Relaxed structures from a DFT study of one He atom in amorphous Si3N4

They can include metastable forms, forms that only their symmetry keeps from distorting, and reference structures, such as a clean host or a free molecule. Many lattices were held, and may come from another functional. Learned potentials proposed many of the starting structures, and made any amorphous part.

A cell of the film with one added He (1 He, 64 N and 48 Si atoms), relaxed in r2SCAN+rVV10:
113
Lattice="10.6199 -0.1581 -0.1058 -0.1581 10.6905 -0.1411 -0.1058 -0.1411 10.4792" pbc="T T T"
N 7.164 5.907 -0.068
Si 0.367 1.466 0.149
Si 9.949 3.588 0.159
N 4.087 1.631 0.256
N 9.394 1.938 0.301
Si 8.844 5.773 0.321
N 3.465 9.467 0.331
N 8.589 9.488 0.287
N 5.388 4.23 0.356
N 2.186 6.574 0.402
Si 6.985 10.123 0.411
Si 4.613 8.12 0.636
N 9.855 7.029 0.816
N 6.981 1.008 1.141
Si 3.355 0.333 1.181
Si 4.453 3.092 1.151
Si 5.971 5.637 1.184
N 6.044 8.934 1.246
N 8.968 4.419 1.343
Si 0.927 7.326 1.359
N 1.625 1.119 1.5
N 2.961 3.957 1.544
Si 9.395 8.534 1.473
N 4.589 6.649 1.602
N 0.488 9.087 1.739
Si 3.032 5.74 2.018
Si 1.894 2.869 2.389
N 5.322 2.478 2.546
Si 0.579 10.636 2.529
Si 6.82 1.549 2.735
N 6.737 5.31 2.684
N 3.784 0.197 2.839
N 9.868 0.457 2.759
N 0.328 3.352 2.811
N 1.52 6.436 2.783
N 8.287 8.136 2.803
Si 8.229 4.412 2.875
Si 6.691 8.845 2.925
N 8.076 2.661 3.178
Si 9.702 1.99 3.349
N 6.748 -0.13 3.622
Si 4.229 1.72 3.581
N 3.962 5.307 3.731
N 2.833 2.617 3.833
N 9.387 5.358 3.942
Si 5.586 5.833 3.853
Si 2.949 9.95 4.003
Si 9.084 7.201 4.135
N 5.76 7.723 4.053
N 2.84 8.235 4.129
N 1.353 10.547 4.112
Si 0.124 4.308 4.32
Si 1.43 7.306 4.327
N -0.056 8.232 4.42
Si 3.203 4.079 4.697
N 10.094 2.707 4.94
N 5.123 1.534 4.985
Si 4.287 8.187 5.022
Si 5.879 0.033 5.097
N 1.636 4.635 5.121
N 4.27 9.869 5.138
Si 0.182 9.804 5.163
N 6.358 5.546 5.349
N 8.164 7.631 5.524
N 9.707 0.074 5.554
Si 6.495 7.188 5.851
N 1.393 6.95 6.073
Si 10.204 1.653 6.217
N 4.021 3.68 6.182
Si 5.147 2.377 6.417
N 4.786 7.445 6.42
N 6.802 -0.184 6.534
N 6.715 2.964 6.465
Si 8.499 -0.057 6.738
Si 6.707 4.652 6.695
Si 1.638 5.406 6.666
N 0.81 9.582 6.783
Si 8.512 7.736 7.219
N 8.337 4.556 7.314
N 8.893 1.529 7.385
N 0.965 1.747 7.363
Si 0.881 7.976 7.359
Si 7.923 2.867 7.648
N 0.544 4.477 7.623
N 6.895 7.274 7.602
N 9.963 6.932 7.73
N 8.746 9.348 7.678
Si 3.933 4.336 7.79
N 5.004 1.425 7.916
N 2.876 5.637 7.89
Si 9.768 5.205 8.002
Si 5.272 7.738 8.048
Si 5.988 0.018 8.064
Si 1.135 0.182 8.074
N 5.575 4.739 8.099
Si 1.291 3.125 8.445
N 4.862 9.407 8.411
N 3.027 3.11 8.633
N 2.051 8.111 8.619
N 2.671 0.196 8.814
Si 3.68 1.586 9.023
Si 3.193 9.358 9.058
Si 8.92 9.952 9.23
N 7.295 2.922 9.296
Si 2.764 6.67 9.3
N 7.319 0.086 9.361
N 0.054 0.057 9.484
N 4.43 7.195 9.504
Si 6.368 4.361 9.562
N 9.627 4.799 9.617
He 6.931 7.955 9.712
N 0.716 2.887 10.045
Si 7.675 1.615 10.313

A cell of the film with one added He (1 He, 64 N and 48 Si atoms), relaxed in r2SCAN+rVV10:
113
Lattice="10.3632 -0.0408 -0.1365 -0.0434 10.8633 -0.0032 -0.1375 -0.0039 10.6154" pbc="T T T"
Si 5.663 2.2 0.155
N 7.391 10.552 0.195
N 10.066 4.349 0.411
N 7.258 5.481 0.384
N 4.603 6.346 0.405
N 2.22 7.408 0.357
Si 1.385 8.923 0.369
N 4.687 3.607 0.452
Si 2.924 3.819 0.473
N 1.828 2.402 0.639
N 2.549 10.169 0.775
Si 5.61 5.079 0.938
Si 9.014 7.86 0.893
N 9.128 1.807 0.966
N 10.272 9.018 1.091
Si 0.207 2.868 1.204
Si 8.747 5.056 1.277
Si 2.281 0.887 1.434
Si 3.222 6.577 1.463
N 6.318 1.783 1.797
N 2.528 4.998 1.776
N 7.546 8.2 1.786
Si 7.258 9.904 1.806
N 9.513 6.531 1.942
Si 7.942 2.228 2.228
N 0.957 0.485 2.423
N 3.606 1.403 2.372
N 8.099 3.929 2.378
N 5.629 10.139 2.564
N 5.556 5.205 2.7
Si 0.005 9.917 2.696
Si 5.227 0.94 2.805
N 0.626 3.13 2.928
N 3.743 7.382 2.891
N 8.648 10.249 2.874
Si 1.708 4.503 3.225
Si 6.985 4.605 3.441
Si 7.515 7.582 3.432
Si 4.701 8.878 3.361
Si -0.068 7.099 3.559
N 0.873 8.621 3.638
Si 0.792 1.604 3.701
Si 4.931 6.432 3.767
N 8.095 1.715 3.915
Si 3.419 2.164 3.933
N 5.916 7.858 3.992
N 3.051 3.858 4.145
N 0.874 5.746 4.142
N 7.627 5.998 4.078
Si 8.696 0.209 4.36
N 4.935 1.538 4.393
N 8.991 7.849 4.506
N 3.586 9.485 4.516
N -0.032 0.527 4.758
N 2.115 1.578 4.834
N 6.649 3.656 4.757
Si 2.044 8.691 4.893
Si 7.746 2.525 5.391
N 4.537 5.795 5.533
Si 3.414 4.317 5.738
Si 8.147 6.4 5.678
Si 1.252 0.564 5.878
Si 0.994 5.842 5.92
N 2.141 7.247 5.911
N 8.176 10.385 5.852
Si 5.874 4.566 6
Si 8.833 8.812 6.032
Si 5.204 1.772 6.053
N 9.685 5.727 6.245
Si 3.814 9.922 6.208
N 1.966 9.873 6.258
N 4.683 3.407 6.438
N 6.808 1.581 6.49
N 9.049 2.951 6.461
N 7.558 7.81 6.541
N 2.046 4.657 6.718
N 7.226 5.231 6.663
N 4.316 0.569 6.844
Si 3.628 7.107 6.802
N 4.664 8.504 6.804
Si 8.732 4.541 7.135
N 10.053 8.749 7.187
Si 7.599 0.292 7.33
N 0.639 0.795 7.424
Si 6.278 8.316 7.52
Si 9.861 1.979 7.726
Si 1.074 9.966 7.966
N 6.616 9.939 8.136
Si 1.981 3.709 8.291
Si 3.607 1.02 8.365
N 3.039 2.506 8.434
N 8.71 0.955 8.546
N 3.395 6.923 8.505
N 0.286 3.392 8.588
Si 10.007 7.824 8.677
N 2.676 10.449 8.667
N 8.551 4.984 8.766
N 6.163 7.049 8.761
N 0.484 6.335 8.904
Si 10.147 4.757 9.368
N 0.73 9.047 9.396
Si 7.537 6.208 9.459
Si 2.067 6.403 9.499
Si 4.707 7.314 9.634
N 2.23 4.711 9.718
Si 5.978 10.216 9.718
N 6.828 2.362 9.805
N 8.687 7.504 9.833
N 4.697 0.675 9.919
He 0.366 0.566 10.148
N 4.781 8.995 10.059
Si 3.509 10.141 10.101
Si 8.027 1.275 10.158

A cell of the film with one added He (1 He, 64 N and 48 Si atoms), relaxed in r2SCAN+rVV10:
113
Lattice="10.3632 -0.0408 -0.1365 -0.0434 10.8633 -0.0032 -0.1375 -0.0039 10.6154" pbc="T T T"
Si 5.669 2.197 0.15
N 7.394 10.548 0.197
N 4.689 3.603 0.444
N 10.063 4.344 0.409
N 7.256 5.477 0.384
N 4.601 6.344 0.402
N 2.218 7.417 0.352
Si 1.378 8.934 0.376
Si 2.923 3.811 0.459
N 1.815 2.388 0.613
N 2.553 10.169 0.774
Si 5.608 5.075 0.936
Si 9.011 7.86 0.898
N 9.131 1.799 0.974
N 10.269 9.014 1.105
Si 0.206 2.861 1.196
Si 8.745 5.051 1.277
Si 2.275 0.885 1.422
Si 3.216 6.573 1.454
N 6.319 1.779 1.796
N 2.524 4.991 1.764
N 7.544 8.2 1.789
Si 7.251 9.902 1.809
N 9.51 6.527 1.942
Si 7.942 2.223 2.236
N 0.959 0.48 2.418
N 3.599 1.413 2.362
N 8.099 3.924 2.381
N 5.609 10.135 2.547
N 5.553 5.196 2.699
Si 0.001 9.918 2.706
Si 5.218 0.939 2.794
N 0.636 3.128 2.918
N 3.73 7.371 2.886
N 8.641 10.248 2.885
Si 1.709 4.504 3.218
Si 4.681 8.869 3.346
Si 6.984 4.601 3.442
Si 7.509 7.58 3.432
Si -0.072 7.097 3.559
N 0.867 8.619 3.642
Si 0.807 1.604 3.692
Si 4.925 6.426 3.761
N 8.098 1.714 3.924
Si 3.424 2.174 3.926
N 5.904 7.853 3.976
N 3.054 3.867 4.139
N 0.872 5.744 4.138
N 7.621 5.997 4.078
Si 8.714 0.215 4.369
N 4.937 1.544 4.385
N 8.988 7.845 4.51
N 3.577 9.477 4.516
N -0.013 0.526 4.745
N 2.125 1.585 4.832
N 6.653 3.655 4.764
Si 2.038 8.689 4.894
He 5.981 10.148 5.157
Si 7.747 2.522 5.399
N 4.537 5.796 5.532
Si 3.416 4.319 5.735
Si 8.147 6.406 5.675
Si 1.262 0.57 5.874
Si 0.993 5.841 5.917
N 2.14 7.245 5.911
N 8.249 10.407 5.884
Si 5.876 4.57 6.002
Si 8.849 8.815 6.039
Si 5.205 1.772 6.051
N 9.684 5.729 6.244
Si 3.8 9.92 6.213
N 1.96 9.873 6.258
N 4.684 3.408 6.436
N 6.81 1.567 6.492
N 9.045 2.951 6.472
N 7.554 7.825 6.53
N 2.047 4.657 6.714
N 7.226 5.24 6.665
N 4.306 0.572 6.838
Si 3.627 7.108 6.802
N 4.659 8.505 6.808
Si 8.732 4.546 7.136
N 10.066 8.739 7.193
Si 7.625 0.295 7.344
N 0.649 0.806 7.42
Si 6.276 8.32 7.521
Si 9.872 1.985 7.734
Si 1.067 9.98 7.975
N 6.623 9.943 8.135
Si 1.985 3.713 8.287
Si 3.606 1.022 8.361
N 3.042 2.51 8.44
N 3.395 6.924 8.504
N 8.739 0.95 8.566
N 0.29 3.405 8.583
Si 10.006 7.835 8.689
N 2.679 10.446 8.665
N 8.553 4.99 8.767
N 6.164 7.05 8.758
N 0.483 6.348 8.912
Si 10.148 4.764 9.368
N 0.701 9.086 9.414
Si 7.536 6.21 9.461
Si 2.068 6.407 9.498
Si 4.708 7.314 9.632
N 2.231 4.715 9.713
Si 5.981 10.218 9.717
N 6.838 2.349 9.803
N 8.683 7.507 9.838
N 4.699 0.675 9.916
N 4.784 8.995 10.055
Si 3.512 10.14 10.098
Si 8.039 1.267 10.168

A cell of the film with one added He (1 He, 64 N and 48 Si atoms), relaxed in r2SCAN+rVV10:
113
Lattice="10.3632 -0.0408 -0.1365 -0.0434 10.8633 -0.0032 -0.1375 -0.0039 10.6154" pbc="T T T"
Si 5.713 2.22 0.13
N 7.419 10.557 0.186
N 2.232 7.444 0.339
N 4.675 3.6 0.438
N 10.043 4.375 0.411
N 7.246 5.499 0.378
N 4.591 6.341 0.393
Si 1.393 8.965 0.356
Si 2.888 3.852 0.492
N 1.737 2.45 0.674
N 2.555 10.227 0.731
Si 5.6 5.076 0.928
Si 9.019 7.877 0.887
N 9.129 1.807 0.988
N 10.282 9.03 1.089
Si 0.16 2.907 1.236
Si 8.726 5.078 1.272
Si 2.231 0.915 1.438
Si 3.218 6.6 1.453
N 6.314 1.782 1.78
N 2.508 5.027 1.779
N 7.548 8.213 1.777
Si 7.26 9.916 1.798
N 9.506 6.546 1.941
Si 7.93 2.233 2.229
N 0.945 0.491 2.448
N 3.579 1.424 2.359
N 8.085 3.936 2.365
N 5.619 10.149 2.543
N 5.547 5.205 2.693
Si 0 9.921 2.697
Si 5.206 0.948 2.775
N 3.746 7.392 2.88
N 8.647 10.252 2.877
N 0.593 3.159 2.962
Si 1.696 4.519 3.234
Si 4.702 8.885 3.346
Si 6.977 4.608 3.434
Si 7.518 7.588 3.421
Si -0.069 7.111 3.556
N 0.87 8.632 3.637
Si 0.779 1.627 3.716
Si 4.932 6.44 3.757
N 8.093 1.722 3.911
Si 3.415 2.178 3.923
N 5.918 7.867 3.978
N 3.049 3.873 4.136
N 0.876 5.767 4.142
N 7.619 6.002 4.069
Si 8.697 0.218 4.358
N 4.938 1.556 4.362
N 8.995 7.848 4.496
N 3.587 9.489 4.5
N -0.04 0.556 4.778
N 2.118 1.594 4.834
N 6.657 3.658 4.753
Si 2.044 8.701 4.887
Si 7.761 2.534 5.39
N 4.542 5.801 5.526
Si 3.418 4.321 5.732
Si 8.155 6.395 5.665
N 8.179 10.379 5.841
Si 1.26 0.579 5.878
Si 1 5.854 5.919
N 2.148 7.257 5.906
Si 5.227 1.778 6.017
Si 5.881 4.571 5.993
Si 8.841 8.809 6.022
N 9.692 5.73 6.239
N 1.972 9.885 6.247
Si 3.825 9.917 6.187
N 4.691 3.407 6.42
N 6.824 1.582 6.485
N 9.061 2.956 6.463
N 7.569 7.8 6.526
N 2.055 4.668 6.715
N 7.236 5.228 6.656
N 4.348 0.561 6.793
Si 3.637 7.11 6.79
N 4.675 8.502 6.787
Si 8.742 4.547 7.135
N 10.063 8.757 7.176
Si 7.619 0.285 7.32
N 0.653 0.807 7.428
Si 6.289 8.305 7.5
Si 9.873 1.987 7.732
Si 1.085 9.989 7.962
N 6.659 9.911 8.119
Si 3.654 1.008 8.304
Si 1.991 3.704 8.283
N 3.034 2.481 8.373
N 8.729 0.952 8.55
N 3.403 6.928 8.493
N 0.292 3.408 8.585
N 2.716 10.443 8.638
N 6.166 7.04 8.742
Si 10.009 7.849 8.674
N 8.56 5.001 8.761
N 0.488 6.36 8.907
Si 10.153 4.774 9.368
N 0.711 9.098 9.395
Si 7.541 6.218 9.452
Si 2.075 6.418 9.489
Si 4.715 7.307 9.623
N 2.23 4.719 9.71
Si 6.025 10.188 9.694
N 4.814 0.638 9.821
N 6.897 2.424 9.823
N 8.686 7.52 9.828
N 4.811 8.982 10.059
Si 3.554 10.145 10.072
Si 8.055 1.284 10.163
He 3.28 1.677 10.518

A cell of the film with one added He (1 He, 64 N and 48 Si atoms), relaxed in r2SCAN+rVV10:
113
Lattice="10.3632 -0.0408 -0.1365 -0.0434 10.8633 -0.0032 -0.1375 -0.0039 10.6154" pbc="T T T"
Si 5.653 2.177 0.17
N 7.38 10.53 0.205
N 10.05 4.329 0.413
N 7.242 5.463 0.391
N 4.587 6.325 0.408
N 2.207 7.401 0.359
Si 1.365 8.917 0.382
N 4.672 3.579 0.478
Si 2.91 3.797 0.474
N 1.803 2.373 0.626
N 2.534 10.153 0.783
Si 9 7.842 0.907
N 9.117 1.783 0.976
Si 5.594 5.059 0.95
N 10.257 8.996 1.112
Si 0.191 2.845 1.203
Si 8.733 5.036 1.281
Si 2.258 0.868 1.435
Si 3.205 6.561 1.466
N 6.307 1.758 1.808
N 2.507 4.981 1.775
N 7.531 8.18 1.798
Si 7.242 9.884 1.816
N 9.5 6.509 1.95
Si 7.93 2.206 2.24
N 0.942 0.465 2.431
N 3.586 1.387 2.374
N 8.085 3.908 2.382
N 5.61 10.117 2.568
N 5.543 5.188 2.709
Si -0.011 9.899 2.714
Si 5.208 0.917 2.808
N 0.615 3.111 2.927
N 3.728 7.362 2.895
N 8.63 10.23 2.887
Si 1.692 4.486 3.226
Si 6.974 4.587 3.446
Si 10.28 7.04 3.431
Si 7.499 7.564 3.443
Si 4.683 8.858 3.369
Si 0.779 1.587 3.706
N 0.857 8.603 3.653
Si 4.915 6.414 3.773
N 8.09 1.7 3.927
Si 3.406 2.148 3.935
N 5.9 7.84 4.002
N 3.036 3.843 4.143
N 0.861 5.728 4.149
N 7.614 5.98 4.085
Si 8.684 0.192 4.372
N 4.92 1.514 4.395
N 8.976 7.831 4.516
N 3.571 9.467 4.525
N -0.042 0.504 4.764
N 2.102 1.565 4.839
N 6.64 3.635 4.76
Si 2.028 8.676 4.906
Si 7.737 2.509 5.402
N 4.523 5.777 5.536
Si 3.4 4.3 5.736
Si 8.133 6.384 5.686
Si 1.243 0.549 5.884
Si 0.981 5.825 5.926
N 2.129 7.23 5.92
N 8.167 10.37 5.865
Si 5.861 4.546 5.996
Si 8.823 8.796 6.042
Si 5.193 1.751 6.053
Si 3.801 9.906 6.216
N 9.672 5.711 6.252
N 1.953 9.859 6.268
N 4.668 3.384 6.423
N 6.798 1.566 6.501
N 9.036 2.935 6.475
N 7.547 7.795 6.552
N 2.035 4.64 6.721
N 7.209 5.213 6.668
Si 3.617 7.094 6.81
N 4.654 8.49 6.811
N 4.304 0.553 6.851
Si 8.717 4.527 7.142
N 10.043 8.739 7.198
Si 7.593 0.279 7.343
N 0.633 0.79 7.429
Si 6.267 8.306 7.53
Si 9.856 1.968 7.74
Si 1.056 9.967 7.984
N 6.605 9.929 8.147
Si 1.973 3.696 8.295
Si 3.597 1.006 8.372
N 3.035 2.496 8.439
N 3.384 6.913 8.512
N 8.716 0.935 8.564
N 0.276 3.388 8.592
He 5.211 4.505 8.728
Si 9.992 7.822 8.691
N 2.664 10.436 8.676
N 8.537 4.976 8.772
N 6.155 7.049 8.774
N 0.472 6.332 8.915
Si 10.131 4.75 9.373
N 0.691 9.067 9.418
Si 7.524 6.2 9.469
Si 2.057 6.39 9.505
Si 4.696 7.303 9.643
N 2.227 4.698 9.72
Si 5.965 10.201 9.729
N 6.817 2.332 9.815
N 8.675 7.491 9.847
N 4.684 0.66 9.93
N 4.767 8.982 10.071
Si 3.494 10.127 10.11
Si 8.022 1.25 10.171

A cell of the film with one added He (1 He, 64 N and 48 Si atoms), relaxed in r2SCAN+rVV10:
113
Lattice="10.8971 -0.1097 -0.2311 -0.1104 10.5934 0.0363 -0.2316 0.0362 10.5687" pbc="T T T"
N 1.312 4.8 0.208
Si 5.337 6.634 0.227
N 8.594 1.462 0.393
Si 9.536 2.902 0.498
N 3.164 2.53 0.578
N 7.107 6.584 0.587
N 4.651 8.172 0.625
He 4.868 0.173 0.925
N 8.185 4.234 0.929
Si 7.907 8.216 1.145
N 0.246 8.203 1.182
Si 6.642 3.069 1.337
Si 1.565 9.365 1.388
N -0.017 2.857 1.777
N 4.709 6.084 1.785
Si 8.107 0.588 1.909
Si 0.979 4.373 1.869
Si 8.03 5.713 1.964
N 7.268 9.543 2.019
Si 3.539 2.979 2.142
N 8.915 7.168 2.107
N 1.252 0.196 2.216
N 6.912 1.743 2.341
N 5.228 3.552 2.26
Si 4.191 7.739 2.259
Si 10.616 7.154 2.35
N 2.662 8.55 2.474
N 2.481 4.243 2.722
N 0.015 5.508 2.728
Si 0.107 1.431 2.811
Si 5.498 5.101 2.94
N 9.479 0.497 3.026
N 3.777 1.507 3.022
N 7.173 5.258 3.315
Si 5.482 1.643 3.375
Si 2.38 0.589 3.507
N 5.328 8.029 3.591
Si 6.508 9.301 3.621
N 9.579 3.274 3.994
N 5.903 0.136 4.056
N 1.216 1.803 4.061
Si 10.414 4.694 4.069
N 0.29 7.957 4.058
Si 2.019 8.286 4.081
Si 2.931 5.106 4.256
N 2.988 6.847 4.393
N 4.811 5.257 4.49
Si 9.014 10.507 4.711
N 9.489 5.955 4.801
N 7.826 9.197 4.787
N 2.182 9.92 4.807
N 5.719 2.467 4.886
Si 7.785 5.533 4.989
Si 4.938 7.01 5.022
N 3.22 3.651 5.174
Si 1.745 2.878 5.283
N 0.942 4.505 5.327
Si 8.903 2.901 5.435
Si 10.455 7.288 5.353
Si 6.287 0.957 5.51
N 8.129 1.232 5.527
Si 4.846 3.734 5.557
N 6.747 6.773 5.575
N 10.419 10.209 5.783
N 7.79 4.107 5.987
Si 1.349 0.097 6.058
Si 7.647 8.087 6.182
N 1.924 1.695 6.455
N 1.021 7.098 6.505
N 9.324 7.925 6.509
N 4.318 7.589 6.556
N 5.733 0.304 6.841
Si 1.177 5.389 6.839
N 9.86 2.348 6.868
N 5.286 4.149 7.153
Si 2.679 7.227 7.19
Si 8.532 1.321 7.269
N 2.819 5.517 7.278
Si 9.893 9.351 7.277
Si 6.997 3.965 7.543
N 6.905 8.383 7.76
N 1.581 10.327 7.781
Si 5.271 7.875 7.979
N 8.708 10.389 7.963
Si 2.273 1.352 8.099
N 0.155 4.862 8.082
N 7.469 2.338 8.157
Si 4.202 5.055 8.184
Si 5.133 0.162 8.328
Si -0.212 3.175 8.371
N 7.295 5.131 8.629
N 4.503 9.201 8.72
N 3.889 1.32 8.787
N 2.375 7.803 8.789
Si 7.527 9.542 8.912
N 1.27 2.488 8.968
N -0.284 8.828 8.971
Si 1.347 9.149 8.964
N 4.886 6.467 9.054
N 3.597 4.059 9.386
N 6.519 0.103 9.462
Si 10.623 5.057 9.491
N 9.764 3.53 9.558
Si 7.11 1.653 9.688
Si 4.22 2.557 9.93
Si 3.441 8.693 9.906
Si 7.927 5.567 9.995
N 9.534 6.27 9.984
Si 2.08 3.612 10.059
Si 9.899 7.981 10.101
N 8.367 8.787 10.255
N 5.861 2.628 10.375
N 2.091 9.651 10.444

A cell of the film with one added He (1 He, 64 N and 48 Si atoms), relaxed in r2SCAN+rVV10:
113
Lattice="10.8971 -0.1097 -0.2311 -0.1104 10.5934 0.0363 -0.2316 0.0362 10.5687" pbc="T T T"
N 1.312 4.804 0.206
Si 5.339 6.646 0.227
N 8.583 1.471 0.401
Si 9.531 2.907 0.501
N 3.155 2.529 0.574
N 7.108 6.588 0.588
N 4.662 8.193 0.629
N 8.183 4.235 0.93
Si 7.911 8.218 1.146
N 0.248 8.2 1.181
Si 6.639 3.067 1.339
Si 1.567 9.362 1.391
N -0.018 2.855 1.776
N 4.707 6.095 1.781
Si 8.104 0.59 1.913
Si 0.98 4.37 1.868
Si 8.029 5.715 1.964
N 7.27 9.543 2.022
Si 3.539 2.975 2.136
N 8.917 7.169 2.109
N 1.251 0.191 2.222
N 6.907 1.742 2.346
N 5.224 3.558 2.252
Si 4.196 7.749 2.258
Si 10.618 7.152 2.35
N 2.663 8.548 2.478
N 2.482 4.24 2.72
N 0.017 5.505 2.728
Si 0.107 1.431 2.813
Si 5.495 5.105 2.935
N 9.479 0.498 3.027
N 3.781 1.494 3.004
N 7.171 5.259 3.314
Si 5.479 1.632 3.375
Si 2.38 0.584 3.507
N 5.329 8.029 3.593
Si 6.51 9.299 3.623
N 9.579 3.271 3.994
N 5.902 0.131 4.062
N 1.221 1.804 4.058
Si 10.415 4.692 4.069
N 0.29 7.954 4.058
Si 2.019 8.283 4.084
Si 2.932 5.104 4.253
N 2.987 6.844 4.396
N 4.812 5.257 4.487
Si 9.015 10.506 4.712
N 9.489 5.952 4.8
N 7.828 9.195 4.788
N 2.183 9.917 4.81
N 5.714 2.463 4.883
Si 7.784 5.531 4.988
Si 4.937 7.008 5.022
N 3.221 3.651 5.173
Si 1.746 2.877 5.282
N 0.941 4.502 5.33
Si 8.903 2.899 5.436
Si 10.455 7.285 5.353
Si 6.289 0.958 5.511
N 8.13 1.231 5.528
Si 4.847 3.733 5.555
N 6.746 6.771 5.576
N 10.42 10.206 5.783
N 7.789 4.105 5.986
Si 1.349 0.093 6.061
Si 7.647 8.085 6.182
N 1.931 1.689 6.449
N 1.023 7.099 6.505
N 9.324 7.922 6.507
N 4.318 7.586 6.557
N 5.742 0.308 6.846
Si 1.176 5.389 6.841
N 9.861 2.347 6.868
N 5.286 4.15 7.152
Si 2.68 7.225 7.194
Si 8.533 1.32 7.271
N 2.817 5.515 7.286
Si 9.895 9.345 7.278
Si 6.997 3.963 7.543
N 6.906 8.383 7.761
N 1.572 10.333 7.788
Si 5.271 7.878 7.978
N 8.712 10.387 7.965
Si 2.275 1.357 8.095
N 0.145 4.871 8.08
N 7.471 2.337 8.16
Si 4.207 5.057 8.188
Si 5.135 0.165 8.33
Si -0.211 3.182 8.367
N 7.293 5.128 8.631
N 4.501 9.204 8.715
N 3.89 1.322 8.787
N 2.381 7.806 8.792
N 1.283 2.512 8.948
Si 7.528 9.542 8.913
N -0.281 8.809 8.965
Si 1.347 9.145 8.966
N 4.888 6.473 9.056
N 3.61 4.065 9.397
N 6.519 0.101 9.468
Si 10.62 5.056 9.492
N 9.767 3.525 9.559
Si 7.108 1.652 9.692
Si 4.218 2.554 9.934
Si 3.445 8.706 9.91
Si 7.923 5.567 9.996
N 9.53 6.267 9.989
Si 2.085 3.623 10.054
Si 9.901 7.975 10.1
He -0.185 0.61 10.314
N 8.372 8.789 10.257
N 5.857 2.623 10.379
N 2.089 9.653 10.446

A cell of the film with one added He (1 He, 64 N and 48 Si atoms), relaxed in r2SCAN+rVV10:
113
Lattice="10.8971 -0.1097 -0.2311 -0.1104 10.5934 0.0363 -0.2316 0.0362 10.5687" pbc="T T T"
N 1.282 4.75 0.203
Si 5.348 6.656 0.231
N 8.589 1.457 0.395
Si 9.53 2.895 0.495
N 3.16 2.516 0.576
N 7.114 6.587 0.588
He 2.428 6.749 0.634
N 4.678 8.209 0.629
N 8.183 4.232 0.928
Si 7.914 8.217 1.149
N 0.249 8.206 1.187
Si 6.637 3.073 1.335
Si 1.568 9.373 1.392
N -0.029 2.848 1.781
N 4.717 6.112 1.787
Si 8.103 0.589 1.912
Si 0.97 4.356 1.871
Si 8.035 5.711 1.965
N 7.273 9.542 2.025
Si 3.541 2.979 2.135
N 8.92 7.167 2.11
N 1.246 0.198 2.219
N 5.224 3.568 2.246
N 6.907 1.745 2.339
Si 4.212 7.772 2.262
Si 10.62 7.153 2.354
N 2.677 8.574 2.483
N 2.481 4.244 2.714
N 0.016 5.504 2.727
Si 0.101 1.429 2.817
Si 5.498 5.113 2.935
N 9.475 0.497 3.031
N 3.782 1.499 3.006
N 7.174 5.26 3.315
Si 5.481 1.634 3.372
Si 2.38 0.588 3.503
N 5.335 8.035 3.602
Si 6.517 9.302 3.628
N 9.578 3.275 3.995
N 5.907 0.135 4.059
N 1.22 1.806 4.058
Si 10.415 4.694 4.071
N 0.295 7.955 4.06
Si 2.025 8.291 4.083
Si 2.932 5.109 4.25
N 2.987 6.849 4.396
N 4.812 5.26 4.487
Si 9.014 10.507 4.715
N 9.49 5.956 4.802
N 7.83 9.196 4.793
N 2.183 9.924 4.809
N 5.714 2.467 4.88
Si 7.786 5.532 4.989
Si 4.939 7.009 5.025
N 3.22 3.654 5.168
Si 1.746 2.88 5.282
N 0.941 4.504 5.329
Si 8.902 2.899 5.436
Si 10.458 7.287 5.356
Si 6.289 0.961 5.509
N 8.127 1.232 5.526
Si 4.846 3.736 5.554
N 6.749 6.771 5.579
N 10.419 10.209 5.785
N 7.788 4.106 5.987
Si 1.349 0.098 6.058
Si 7.65 8.085 6.186
N 1.928 1.695 6.453
N 1.02 7.096 6.512
N 9.328 7.924 6.513
N 4.32 7.584 6.558
N 5.743 0.308 6.841
Si 1.176 5.386 6.844
N 9.857 2.341 6.864
N 5.283 4.15 7.154
Si 2.68 7.226 7.194
Si 8.526 1.318 7.269
N 2.817 5.516 7.286
Si 9.896 9.351 7.281
Si 6.994 3.964 7.544
N 6.907 8.379 7.764
N 1.58 10.326 7.779
Si 5.272 7.873 7.979
N 8.707 10.387 7.965
Si 2.273 1.347 8.096
N 0.152 4.851 8.081
N 7.464 2.336 8.157
Si 4.199 5.052 8.192
Si 5.137 0.165 8.325
Si -0.216 3.163 8.369
N 7.292 5.131 8.629
N 4.506 9.204 8.708
N 3.89 1.317 8.784
N 2.386 7.813 8.79
Si 7.528 9.54 8.915
N 1.263 2.471 8.966
N -0.28 8.827 8.975
Si 1.351 9.15 8.965
N 4.884 6.469 9.063
N 3.588 4.053 9.389
N 6.517 0.1 9.467
N 9.746 3.515 9.549
Si 10.61 5.039 9.487
Si 7.108 1.65 9.69
Si 4.217 2.55 9.932
Si 3.454 8.717 9.908
Si 7.925 5.567 9.995
N 9.536 6.266 9.984
Si 2.07 3.59 10.057
Si 9.903 7.978 10.104
N 8.371 8.786 10.258
N 5.858 2.626 10.375
N 2.093 9.656 10.447
